Relaxed structures from a DFT study of these cases:
- tetrakis(dimethylamido)hafnium adsorbed on a full inhibitor layer of ethanol (bound by EtOH + OH* → C2H5O* + H2O; 3.4 per nm²) on amorphous MoO3 with 4.1 OH per nm² (a model of molybdenum's native oxide)
- the reaction [C2H5O]* + Hf(NMe2)4 → NMe2* + [C2H5O]Hf(NMe2)3 (Hf(NMe2)4 = tetrakis(dimethylamido)hafnium) at a full inhibitor layer of ethanol (bound by EtOH + OH* → C2H5O* + H2O; 3.4 per nm²) on amorphous MoO3 with 4.1 OH per nm² (a model of molybdenum's native oxide)
- the reaction O-H* + Hf(NMe2)4 → O-Hf(NMe2)3* + HNMe2 (Hf(NMe2)4 = tetrakis(dimethylamido)hafnium) at a full inhibitor layer of ethanol (bound by EtOH + OH* → C2H5O* + H2O; 3.4 per nm²) on amorphous MoO3 with 4.1 OH per nm² (a model of molybdenum's native oxide)
- tetrakis(dimethylamido)hafnium adsorbed on a full inhibitor layer of ethanol (bound by EtOH + OH* → C2H5O* + H2O; 3.4 per nm²), less one molecule per cell, on amorphous MoO3 with 4.1 OH per nm² (a model of molybdenum's native oxide)
- the reaction O-H* + Hf(NMe2)4 → O-Hf(NMe2)3* + HNMe2 (Hf(NMe2)4 = tetrakis(dimethylamido)hafnium) at a full inhibitor layer of ethanol (bound by EtOH + OH* → C2H5O* + H2O; 3.4 per nm²), less one molecule per cell, on amorphous MoO3 with 4.1 OH per nm² (a model of molybdenum's native oxide)
- the reaction [C2H5O]* + Hf(NMe2)4 → NMe2* + [C2H5O]Hf(NMe2)3 (Hf(NMe2)4 = tetrakis(dimethylamido)hafnium) at a full inhibitor layer of ethanol (bound by EtOH + OH* → C2H5O* + H2O; 3.4 per nm²), less one molecule per cell, on amorphous MoO3 with 4.1 OH per nm² (a model of molybdenum's native oxide)
- the reaction Hf(NMe2)4 → Hf(NMe2)3* + NMe2* (Hf(NMe2)4 = tetrakis(dimethylamido)hafnium) at a full inhibitor layer of ethanol (bound by EtOH + OH* → C2H5O* + H2O; 3.4 per nm²), less one molecule per cell, on amorphous MoO3 with 4.1 OH per nm² (a model of molybdenum's native oxide)

They can include metastable forms and reference structures, such as a clean host or a free molecule. Learned potentials proposed many of the starting structures, and made any amorphous part.

A slab (C18H50HfMo24N4O75), relaxed in r2SCAN+rVV10 with the first 43 atoms held:
172
Lattice="13 0 0 -6.5 11.2583 0 0 0 30" pbc="T T F"
O -2.151 4.494 6
O -0.95 9.185 7.229
O 8.567 1.091 7.396
Mo -2.117 4.834 7.626
O -1.539 6.527 7.747
O 6.435 5.624 7.984
O 9.152 5.327 8.115
O -0.499 4.087 8.322
O 10.257 3.019 8.43
O 5.813 8.746 8.506
O 2.169 2.164 8.592
O 3.189 4.625 8.637
Mo -1.074 8.255 8.609
O 0.763 7.199 8.722
Mo 8.963 1.84 8.828
O 2.924 8.847 8.979
O 7.749 3.328 9.081
Mo 7.602 5.463 9.164
O -2.623 8.65 9.317
O 4.824 2.537 9.488
Mo 2.947 3.269 9.6
O 0.022 9.267 9.84
O 9.829 0.616 9.915
O -0.38 1.605 9.937
O 7.693 7.056 9.885
Mo 1.635 8.255 9.87
Mo -0.291 3.282 9.985
O -5.095 9.765 10.029
O 7.378 1.193 10.089
Mo 6.277 8.704 10.109
O -2.503 11.09 10.23
Mo 6.331 2.698 10.397
O 1.331 3.843 10.587
O 6.424 4.612 10.554
O -1.199 6.78 10.633
O 5.244 7.024 10.683
O 5.21 9.742 10.908
Mo -3.538 9.984 10.949
O 9.081 5.018 10.977
O -1.529 3.874 11.064
O 2.178 7.141 11.236
O 3.85 4.557 11.278
O 2.118 9.838 11.312
O 3 2.07 11.439
Mo 9.017 0.255 11.632
O 9.091 2.445 11.668
Mo 4.894 5.775 11.894
O 5.998 2.489 12.062
O -2.677 8.626 12.075
Mo -1.531 7.217 12.238
Mo 9.677 4.024 12.281
O 7.277 8.297 12.332
O -4.111 10.899 12.323
O 10.303 0.19 12.696
O 7.564 0.56 12.909
O 0.06 7.72 12.886
O -2.193 5.777 12.993
Mo 2.749 1.695 13.122
O 0.842 1.85 13.124
O 6.15 5.198 13.056
O 3.914 6.681 13.101
Mo 1.985 7.15 13.231
O 4.571 0.819 13.372
O 11.072 3.018 13.522
O 8.585 4.326 13.607
Mo 6.211 1.275 13.916
O 3.229 3.115 13.887
O 1.515 5.765 14.075
Mo 7.32 8.37 14.069
Mo -0.552 2.179 14.318
O 2.211 8.43 14.306
O 6.462 2.927 14.592
O -4.288 9.205 14.641
O 5.876 9.239 14.673
O 7.438 6.69 14.79
H 2.077 10.771 14.783
Mo 6.821 4.852 14.87
O 2.512 0.657 14.963
O 11.989 0.695 15.124
H 9.515 1.728 15.146
O 6.284 0.35 15.354
O 0.083 3.192 15.511
O 5.4 5.126 15.707
C 2.396 10.999 15.8
H -1.349 10.667 15.874
C 9.112 1.227 16.026
O -2.094 7.314 15.98
O 3.558 10.23 16.025
O -2.127 10.115 16.148
H -0.423 5.623 16.232
H 8.149 1.678 16.268
O 7.981 4.458 16.345
H 1.712 7.084 16.323
Mo 5.305 10.083 16.442
Mo -3.997 10.833 16.367
H 3.479 7.07 16.453
H 1.645 10.583 16.472
O -5.748 10.443 16.57
H 2.566 5.58 16.716
H 9.78 1.403 16.87
C 2.551 6.668 16.881
H -1.726 3.669 17.12
O -0.049 9.077 17.143
H -2.66 5.155 17.23
H 7.738 7.82 17.155
Mo -1.694 8.381 17.233
O 5.314 8.581 17.205
H 4.333 2.24 17.266
C -0.542 5.458 17.305
O -3.644 9.053 17.51
H -0.405 1.823 17.577
H 4.547 3.954 17.642
C -1.774 4.642 17.608
O 2.774 0.629 17.657
H 0.365 4.964 17.666
O 5.207 11.255 17.891
O 6.165 2.704 18.017
C 4.743 2.938 17.995
O -0.644 6.716 17.987
C -4.604 8.093 17.984
Mo 7.5 3.985 18.097
H 0.382 11.233 18.237
N 2.444 6.998 18.283
H -4.058 7.182 18.265
C -0.502 1.077 18.373
H 8.49 0.598 18.649
H 0.498 0.693 18.593
H -1.885 4.481 18.681
H 4.496 6.75 18.659
O 8.816 3.333 18.947
O 6.922 5.355 18.921
Hf 0.783 8.041 18.941
H 7.074 9.533 18.894
C 7.646 0 19.015
H 3.502 5.339 19.018
H -1.622 10.555 18.954
C 3.522 6.438 19.058
C 7.597 8.616 19.157
H 3.089 2.833 19.344
N -1.648 8.47 19.315
H 10.848 2.031 19.394
C 4.173 2.702 19.371
H 6.858 7.864 19.436
N 1.567 9.932 19.385
C 11.852 1.662 19.608
H 3.608 10.386 19.617
H 4.38 1.684 19.702
C -1.923 9.845 19.73
H 7.239 0.551 19.88
H -1.954 6.492 19.931
H -2.984 10.011 19.931
H -0.546 2.501 19.965
H -4.77 8.817 20.021
H 4.596 3.408 20.09
H 0.785 5.427 20.076
H 3.448 6.74 20.103
C 2.767 9.987 20.199
C -2.182 7.502 20.264
H 11.794 0.918 20.404
H -3.265 7.602 20.38
H 3.044 8.994 20.559
H -1.343 10.081 20.631
N 0.879 7.376 20.875
C 0.78 5.939 21.045
H 2.633 10.646 21.07
H -1.722 7.656 21.245
H 1.629 5.544 21.624
H -0.142 5.644 21.571
H 0.878 9.142 21.995
C 0.858 8.062 22.143
H -0.04 7.816 22.733
H 1.724 7.787 22.765

A slab (C18H50HfMo24N4O75), relaxed in r2SCAN+rVV10 with the first 43 atoms held:
172
Lattice="13 0 0 -6.5 11.2583 0 0 0 30" pbc="T T F"
O -2.151 4.494 6
O -0.95 9.185 7.229
O 8.567 1.091 7.396
Mo -2.117 4.834 7.626
O -1.539 6.527 7.747
O 6.435 5.624 7.984
O 9.152 5.327 8.115
O -0.499 4.087 8.322
O 10.257 3.019 8.43
O 5.813 8.746 8.506
O 2.169 2.164 8.592
O 3.189 4.625 8.637
Mo -1.074 8.255 8.609
O 0.763 7.199 8.722
Mo 8.963 1.84 8.828
O 2.924 8.847 8.979
O 7.749 3.328 9.081
Mo 7.602 5.463 9.164
O -2.623 8.65 9.317
O 4.824 2.537 9.488
Mo 2.947 3.269 9.6
O 0.022 9.267 9.84
O 9.829 0.616 9.915
O -0.38 1.605 9.937
O 7.693 7.056 9.885
Mo 1.635 8.255 9.87
Mo -0.291 3.282 9.985
O -5.095 9.765 10.029
O 7.378 1.193 10.089
Mo 6.277 8.704 10.109
O -2.503 11.09 10.23
Mo 6.331 2.698 10.397
O 1.331 3.843 10.587
O 6.424 4.612 10.554
O -1.199 6.78 10.633
O 5.244 7.024 10.683
O 5.21 9.742 10.908
Mo -3.538 9.984 10.949
O 9.081 5.018 10.977
O -1.529 3.874 11.064
O 2.178 7.141 11.236
O 3.85 4.557 11.278
O 2.118 9.838 11.312
O 3.002 2.068 11.436
Mo 9.014 0.256 11.632
O 9.088 2.447 11.676
Mo 4.894 5.775 11.896
O 5.995 2.487 12.062
O -2.683 8.622 12.073
Mo -1.533 7.216 12.238
Mo 9.675 4.029 12.286
O 7.276 8.299 12.337
O -4.109 10.895 12.326
O 10.299 0.193 12.698
O 7.555 0.555 12.901
O 0.055 7.73 12.878
O -2.188 5.772 12.993
Mo 2.735 1.691 13.115
O 0.823 1.815 13.082
O 6.138 5.191 13.064
O 3.91 6.682 13.102
Mo 1.984 7.158 13.221
O 4.56 0.834 13.386
O 11.072 3.02 13.526
O 8.584 4.336 13.613
Mo 6.21 1.276 13.913
O 3.182 3.118 13.885
O 1.497 5.776 14.059
Mo 7.309 8.375 14.074
Mo -0.549 2.158 14.295
O 2.201 8.447 14.289
O 6.484 2.92 14.595
O -4.3 9.203 14.658
O 5.864 9.248 14.669
O 7.397 6.695 14.802
H 2.078 10.8 14.762
Mo 6.806 4.85 14.886
O 2.479 0.655 14.957
O 11.981 0.689 15.125
H 9.522 1.746 15.157
O 6.286 0.349 15.35
O 0.136 3.164 15.464
O 5.377 5.074 15.722
C 2.389 11.012 15.783
O -2.118 7.412 15.899
H -1.358 10.721 15.894
C 9.113 1.237 16.03
H -0.462 5.701 16.034
O 3.54 10.23 16.009
O -2.135 10.193 16.221
H 8.156 1.692 16.281
H 1.705 7.175 16.269
O 7.964 4.497 16.374
H 3.47 7.109 16.415
Mo 5.285 10.086 16.439
H 1.628 10.594 16.443
Mo -4.028 10.867 16.387
H 2.526 5.615 16.484
O -5.771 10.444 16.583
H -1.765 3.699 16.822
C 2.529 6.674 16.78
H 9.786 1.395 16.875
H -2.685 5.179 17.059
C -0.566 5.469 17.096
H 7.724 7.871 17.13
Mo -1.703 8.403 17.21
O 5.289 8.583 17.202
O -0.052 9.086 17.16
C -1.792 4.638 17.373
H 0.348 4.961 17.416
H 4.576 2.975 17.492
O -3.653 9.085 17.529
H -0.465 1.832 17.555
O 2.692 0.702 17.654
H 4.972 1.274 17.766
O -0.669 6.684 17.856
O 5.165 11.257 17.889
C -4.617 8.113 17.967
O 6.499 2.542 18.139
Mo 7.508 4.09 18.149
C 5.089 2.281 18.167
N 2.41 6.828 18.209
H -4.074 7.191 18.217
H 0.515 11.134 18.337
C -0.575 1.102 18.364
H -1.872 4.41 18.436
H 0.424 0.739 18.622
H 4.448 6.557 18.62
H 8.672 0.393 18.687
H 3.49 5.085 18.657
O 6.631 5.373 18.836
C 3.467 6.157 18.912
Hf 0.779 7.904 18.89
H 7.064 9.527 18.918
O 8.887 3.807 19.097
H -1.551 10.471 19.055
C 1.31 11.095 19.081
C 7.585 8.601 19.156
H 10.741 2.078 19.311
N -1.653 8.372 19.291
H 6.843 7.844 19.413
N 1.663 9.735 19.396
C 11.734 1.706 19.566
H 3.5 2.17 19.589
C 4.569 2.382 19.581
H 3.726 10.086 19.627
H -2.031 6.371 19.782
C -1.887 9.729 19.784
H -0.676 2.549 19.935
H 0.681 5.246 19.915
H 7.478 0.386 19.977
H 4.733 3.385 19.979
H 3.347 6.26 19.991
H -4.781 8.776 20.024
H -2.945 9.92 19.985
H 5.077 1.662 20.226
C -2.212 7.366 20.184
C 2.873 9.692 20.197
H -3.288 7.5 20.324
H 11.642 0.972 20.368
H 3.108 8.671 20.498
H -1.312 9.891 20.705
N 0.843 7.157 20.791
C 0.689 5.719 20.903
H 2.776 10.309 21.104
H -1.733 7.436 21.164
H -0.247 5.438 21.411
H 1.517 5.269 21.471
H 0.92 8.877 21.978
C 0.852 7.793 22.084
H 1.707 7.458 22.692
H -0.055 7.564 22.667

A slab (C18H50HfMo24N4O75), relaxed in r2SCAN+rVV10 with the first 43 atoms held:
172
Lattice="13 0 0 -6.5 11.2583 0 0 0 30" pbc="T T F"
O -2.151 4.494 6
O -0.95 9.185 7.229
O 8.567 1.091 7.396
Mo -2.117 4.834 7.626
O -1.539 6.527 7.747
O 6.435 5.624 7.984
O 9.152 5.327 8.115
O -0.499 4.087 8.322
O 10.257 3.019 8.43
O 5.813 8.746 8.506
O 2.169 2.164 8.592
O 3.189 4.625 8.637
Mo -1.074 8.255 8.609
O 0.763 7.199 8.722
Mo 8.963 1.84 8.828
O 2.924 8.847 8.979
O 7.749 3.328 9.081
Mo 7.602 5.463 9.164
O -2.623 8.65 9.317
O 4.824 2.537 9.488
Mo 2.947 3.269 9.6
O 0.022 9.267 9.84
O 9.829 0.616 9.915
O -0.38 1.605 9.937
O 7.693 7.056 9.885
Mo 1.635 8.255 9.87
Mo -0.291 3.282 9.985
O -5.095 9.765 10.029
O 7.378 1.193 10.089
Mo 6.277 8.704 10.109
O -2.503 11.09 10.23
Mo 6.331 2.698 10.397
O 1.331 3.843 10.587
O 6.424 4.612 10.554
O -1.199 6.78 10.633
O 5.244 7.024 10.683
O 5.21 9.742 10.908
Mo -3.538 9.984 10.949
O 9.081 5.018 10.977
O -1.529 3.874 11.064
O 2.178 7.141 11.236
O 3.85 4.557 11.278
O 2.118 9.838 11.312
O 2.995 2.071 11.44
Mo 9.018 0.255 11.632
O 9.102 2.446 11.664
Mo 4.892 5.78 11.899
O 5.999 2.478 12.061
O -2.676 8.626 12.076
Mo -1.534 7.213 12.237
Mo 9.678 4.026 12.28
O 7.304 8.305 12.346
O -4.107 10.896 12.328
O 10.306 0.188 12.697
O 7.571 0.566 12.903
O 0.053 7.716 12.884
O 6.158 5.238 13.038
O -2.194 5.77 12.995
Mo 2.753 1.693 13.119
O 0.839 1.812 13.135
O 3.903 6.686 13.114
Mo 1.991 7.15 13.225
O 4.551 0.831 13.385
O 11.08 3.006 13.527
O 8.582 4.314 13.608
Mo 6.211 1.26 13.923
O 3.194 3.122 13.891
O 1.498 5.777 14.081
Mo 7.351 8.367 14.083
Mo -0.551 2.161 14.323
O 2.191 8.445 14.29
O 6.459 2.876 14.616
O -4.265 9.223 14.67
O 5.889 9.226 14.693
H 2.166 10.776 14.682
O 7.486 6.717 14.816
Mo 6.824 4.852 14.874
O 2.516 0.664 15.01
O 11.986 0.684 15.145
H 9.494 1.741 15.113
O 6.276 0.281 15.333
O 0.095 3.178 15.509
O 5.403 5.137 15.707
C 2.418 10.984 15.72
H -1.331 10.643 15.88
C 9.112 1.21 15.985
O -2.058 7.312 15.971
O 3.562 10.21 16.008
H -0.421 5.603 16.22
O -2.11 10.099 16.194
H 8.147 1.641 16.252
H 1.694 7.194 16.28
H 1.625 10.553 16.33
O 8 4.423 16.395
H 3.467 7.142 16.408
Mo 5.307 10.056 16.438
Mo -4.001 10.811 16.376
H 2.535 5.659 16.601
O -5.75 10.414 16.597
H 9.791 1.38 16.821
C 2.53 6.738 16.807
H -1.734 3.641 17.087
H 4.352 2.14 17.225
H -2.665 5.126 17.201
H 7.774 7.76 17.154
Mo -1.699 8.368 17.239
O 5.291 8.561 17.223
O -0.04 9.066 17.227
C -0.545 5.422 17.288
H 4.585 3.868 17.503
O -3.626 9.008 17.543
H -0.427 1.8 17.568
C -1.782 4.611 17.58
H 0.359 4.916 17.643
O 2.771 0.568 17.701
C 4.757 2.873 17.924
O 5.19 11.231 17.896
O 6.171 2.622 18.005
O -0.642 6.674 17.99
C -4.582 8.032 17.995
Mo 7.5 3.922 18.099
N 2.435 6.989 18.223
H 0.64 11.158 18.189
H -4.035 7.121 18.276
C -0.515 1.054 18.366
H 8.817 0.376 18.549
H 0.489 0.675 18.577
H 4.485 6.768 18.576
H -1.899 4.442 18.652
H 3.522 5.323 18.852
O 6.889 5.279 18.936
H 7.057 9.445 18.885
O 8.818 3.267 18.957
C 3.525 6.414 18.968
Hf 0.724 7.986 18.979
H -1.499 10.525 19.033
C 1.417 11.155 18.95
H 3.059 2.877 19.228
C 7.603 8.545 19.161
C 4.138 2.728 19.293
H 10.846 2.014 19.402
H 6.886 7.774 19.447
N -1.609 8.434 19.355
N 1.706 9.818 19.412
C 11.85 1.642 19.607
H 4.311 1.725 19.685
H 3.753 10.127 19.718
H 7.591 0.526 19.792
C -1.876 9.813 19.774
H -1.995 6.457 19.934
H -2.945 10.004 19.899
H -0.542 2.48 19.959
H 4.561 3.461 19.985
H 0.776 5.403 19.995
H 3.444 6.654 20.027
H -4.772 8.776 20.023
C -2.191 7.469 20.282
C 2.863 9.828 20.287
H 11.8 0.898 20.404
H -3.269 7.603 20.386
H 3.037 8.845 20.721
H -1.364 10.017 20.723
N 0.891 7.311 20.898
C 0.791 5.865 20.991
H 2.737 10.561 21.097
H -1.739 7.59 21.271
H 1.65 5.436 21.529
H -0.124 5.544 21.51
H 0.902 9.021 22.102
C 0.881 7.934 22.198
H 1.753 7.63 22.798
H -0.012 7.661 22.78

A slab (C10H26Mo24O75), relaxed in r2SCAN+rVV10 with the first 43 atoms held:
135
Lattice="13 0 0 -6.5 11.2583 0 0 0 27.5" pbc="T T F"
O -2.151 4.494 6
O -0.95 9.185 7.229
O 8.567 1.091 7.396
Mo -2.117 4.834 7.626
O -1.539 6.527 7.747
O 6.435 5.624 7.984
O 9.152 5.327 8.115
O -0.499 4.087 8.322
O 10.257 3.019 8.43
O 5.813 8.746 8.506
O 2.169 2.164 8.592
O 3.189 4.625 8.637
Mo -1.074 8.255 8.609
O 0.763 7.199 8.722
Mo 8.963 1.84 8.828
O 2.924 8.847 8.979
O 7.749 3.328 9.081
Mo 7.602 5.463 9.164
O -2.623 8.65 9.317
O 4.824 2.537 9.488
Mo 2.947 3.269 9.6
O 0.022 9.267 9.84
O 9.829 0.616 9.915
O -0.38 1.605 9.937
O 7.693 7.056 9.885
Mo 1.635 8.255 9.87
Mo -0.291 3.282 9.985
O -5.095 9.765 10.029
O 7.378 1.193 10.089
Mo 6.277 8.704 10.109
O -2.503 11.09 10.23
Mo 6.331 2.698 10.397
O 1.331 3.843 10.587
O 6.424 4.612 10.554
O -1.199 6.78 10.633
O 5.244 7.024 10.683
O 5.21 9.742 10.907
Mo -3.538 9.984 10.949
O 9.081 5.018 10.977
O -1.529 3.874 11.064
O 2.178 7.141 11.236
O 3.85 4.557 11.278
O 2.118 9.838 11.312
O 3.024 2.06 11.456
Mo 9.029 0.248 11.628
O 9.099 2.451 11.686
Mo 4.899 5.772 11.885
O -2.733 8.567 11.974
O 5.98 2.468 12.06
Mo 9.689 4.038 12.276
Mo -1.512 7.217 12.261
O -4.074 10.909 12.346
O 7.019 8.283 12.418
O 10.327 0.178 12.671
O 0.149 7.751 12.739
O 7.566 0.551 12.876
O -2.102 5.695 12.928
Mo 2.78 1.716 13.148
O 6.18 5.184 13.053
O 3.921 6.652 13.091
O 0.885 1.999 13.156
Mo 1.96 7.136 13.23
O 4.605 0.743 13.539
O 11.083 2.998 13.531
O 8.619 4.367 13.623
O 3.377 3.118 13.859
Mo 6.29 1.252 13.964
O 1.486 5.731 14.041
Mo 7.107 8.372 14.147
Mo -0.578 2.13 14.317
O 2.254 8.372 14.343
O -1.838 7.907 14.391
O 6.499 2.952 14.595
O -4.534 9.311 14.615
Mo 6.814 4.857 14.849
O 7.422 6.686 14.821
H -2.141 10.577 14.777
O 11.936 0.539 14.9
O 5.662 9.119 14.88
O 2.376 0.809 14.995
O 6.556 0.385 15.379
O 5.36 5.129 15.623
O -0.107 3.017 15.676
H -1.258 5.512 15.748
O -2.315 10.252 15.68
Mo -2.102 8.236 16.067
H 1.388 9.663 16.078
O 3.308 10.306 16.175
O 7.909 4.478 16.334
H -2.635 4.595 16.36
Mo -4.13 10.945 16.382
Mo 5.091 10.328 16.469
C -1.959 5.423 16.585
O -2.808 6.608 16.631
O -5.857 10.642 16.633
O -0.588 8.244 16.799
C 2.098 9.926 16.857
H 4.976 2.596 17.03
O -3.629 9.056 17.195
H 2.682 7.906 17.314
H 1.758 10.845 17.344
H 3.638 4.663 17.461
O 11.495 0.514 17.624
O 5.282 9.061 17.558
O 2.821 0.614 17.718
H 2.698 3.199 17.785
H -0.615 4.345 17.824
C 2.312 8.796 17.826
O 8.185 2.006 17.868
C -1.237 5.239 17.895
H 8.338 7.431 17.921
Mo 7.704 3.625 18.008
H 0.059 1.714 18.135
C 4.793 2.949 18.05
C 3.548 3.797 18.116
H -0.58 6.087 18.099
C -4.345 8.413 18.279
H 1.347 8.554 18.269
O 5.927 3.74 18.487
H 7.767 9.017 18.473
C 12.337 1.056 18.631
H 3.007 9.061 18.623
H 4.733 2.08 18.708
H -1.946 5.121 18.714
H -0.109 0.239 19.108
H 10.905 2.588 19.128
H 3.367 4.135 19.137
O 8.663 4.395 19.176
H -2.582 7.688 19.278
C -3.461 8.299 19.495
C 11.486 1.812 19.626
H -3.135 9.283 19.833
H 10.795 1.138 20.133
H -4.013 7.814 20.302
H -0.873 2.283 20.373

A slab (C18H50HfMo24N4O75), relaxed in r2SCAN+rVV10 with the first 43 atoms held:
172
Lattice="13 0 0 -6.5 11.2583 0 0 0 30" pbc="T T F"
O -2.151 4.494 6
O -0.95 9.185 7.229
O 8.567 1.091 7.396
Mo -2.117 4.834 7.626
O -1.539 6.527 7.747
O 6.435 5.624 7.984
O 9.152 5.327 8.115
O -0.499 4.087 8.322
O 10.257 3.019 8.43
O 5.813 8.746 8.506
O 2.169 2.164 8.592
O 3.189 4.625 8.637
Mo -1.074 8.255 8.609
O 0.763 7.199 8.722
Mo 8.963 1.84 8.828
O 2.924 8.847 8.979
O 7.749 3.328 9.081
Mo 7.602 5.463 9.164
O -2.623 8.65 9.317
O 4.824 2.537 9.488
Mo 2.947 3.269 9.6
O 0.022 9.267 9.84
O 9.829 0.616 9.915
O -0.38 1.605 9.937
O 7.693 7.056 9.885
Mo 1.635 8.255 9.87
Mo -0.291 3.282 9.985
O -5.095 9.765 10.029
O 7.378 1.193 10.089
Mo 6.277 8.704 10.109
O -2.503 11.09 10.23
Mo 6.331 2.698 10.397
O 1.331 3.843 10.587
O 6.424 4.612 10.554
O -1.199 6.78 10.633
O 5.244 7.024 10.683
O 5.21 9.742 10.908
Mo -3.538 9.984 10.949
O 9.081 5.018 10.977
O -1.529 3.874 11.064
O 2.178 7.141 11.236
O 3.85 4.557 11.278
O 2.118 9.838 11.312
O 3.016 2.054 11.447
Mo 9.032 0.246 11.624
O 9.085 2.459 11.703
Mo 4.894 5.773 11.886
O -2.713 8.585 11.977
O 5.963 2.451 12.056
Mo 9.67 4.046 12.292
Mo -1.504 7.226 12.258
O 7.122 8.272 12.426
O -4.087 10.901 12.35
O 10.318 0.184 12.687
O 0.164 7.729 12.738
O 7.549 0.535 12.833
O -2.125 5.726 12.942
O 6.163 5.181 13.044
Mo 2.753 1.703 13.13
O 0.855 1.982 13.118
O 3.896 6.632 13.106
Mo 1.919 6.958 13.218
O 4.559 0.737 13.55
O 11.067 3.024 13.531
O 8.602 4.38 13.643
O 1.393 5.428 13.706
Mo 6.273 1.218 13.931
O 3.336 3.101 13.863
Mo 7.155 8.352 14.157
Mo -0.573 2.18 14.308
O -1.775 7.993 14.406
O 6.532 2.874 14.601
O 2.106 7.951 14.577
O -4.438 9.189 14.711
O 5.718 9.227 14.793
H -2.169 10.695 14.828
Mo 6.727 4.807 14.859
O 7.284 6.687 14.878
O 11.942 0.628 14.979
O 2.291 0.793 14.991
O 6.544 0.274 15.304
O -0.057 3.131 15.609
O 5.247 5 15.597
H -1.459 5.572 15.595
O -2.331 10.358 15.733
H 1.427 9.592 16.002
H 1.425 5.399 16.115
Mo -2.128 8.338 16.06
O 3.327 10.301 16.066
H 10.167 4.704 16.286
H 3.094 3.554 16.443
Mo 5.107 10.254 16.42
Mo -4.165 10.998 16.422
O 7.772 4.498 16.471
C -2.114 5.504 16.47
H 3.016 6.028 16.563
O -2.912 6.721 16.564
C 2.092 10.04 16.737
O -5.882 10.598 16.679
C 2.165 5.439 16.914
O -0.65 8.307 16.868
H 1.697 11.029 16.988
H 5.35 2.641 17.266
C 2.613 4.045 17.299
O -3.584 9.18 17.307
H 6.006 0.991 17.367
O 5.206 8.896 17.41
H 1.748 3.425 17.571
H -0.707 4.392 17.608
O 11.451 0.351 17.7
O 2.732 0.75 17.715
C -1.322 5.286 17.736
H 2.639 8.18 17.674
H -0.106 1.8 17.786
H 1.724 5.942 17.779
C 5.783 1.897 17.939
H -0.648 6.124 17.919
H 8.201 7.608 17.852
C 2.251 9.16 17.948
Mo 7.441 4.221 18.269
C -4.353 8.493 18.316
O 3.502 4.079 18.388
H 1.262 9.016 18.385
C -0.655 1.14 18.466
N 7.005 2.398 18.563
H -1.983 5.152 18.591
H -5.162 9.162 18.617
H 5.033 1.679 18.702
H 2.914 9.607 18.693
O 6.079 5.206 18.808
H 0.071 0.481 18.957
H 7.913 0.56 18.998
H 10.828 2.583 18.985
O 8.813 4.525 19.207
H -2.654 7.48 19.165
H 6.091 7.608 19.432
C 7.615 1.481 19.508
C 11.555 1.937 19.48
C -3.472 8.126 19.485
H 0.437 4.874 19.842
Hf 4.222 4.983 19.949
H 8.493 1.934 19.965
H -3.057 9.022 19.951
H -0.771 2.571 20.06
H 0.956 7.178 20.064
H 11.029 1.272 20.167
H 3.298 2.038 20.226
H -4.058 7.581 20.227
H 6.89 1.222 20.287
H 1.61 3.642 20.335
N 2.293 5.619 20.51
C 5.768 7.793 20.455
H 5.182 8.729 20.453
C 1.234 4.641 20.566
H 2.584 7.685 20.573
C 1.798 6.947 20.737
N 5.007 6.681 20.959
C 3.889 2.125 21.139
H 6.657 7.986 21.078
H 4.598 1.282 21.163
N 4.581 3.395 21.186
H 0.761 4.607 21.561
H 1.419 7.074 21.765
H 3.218 1.998 22.002
H 6.219 2.656 22.295
C 5.486 3.476 22.314
H 6.035 4.42 22.303
C 4.632 6.894 22.338
H 4.04 7.815 22.471
H 4.03 6.064 22.716
H 5.521 6.997 22.981
H 4.951 3.406 23.274
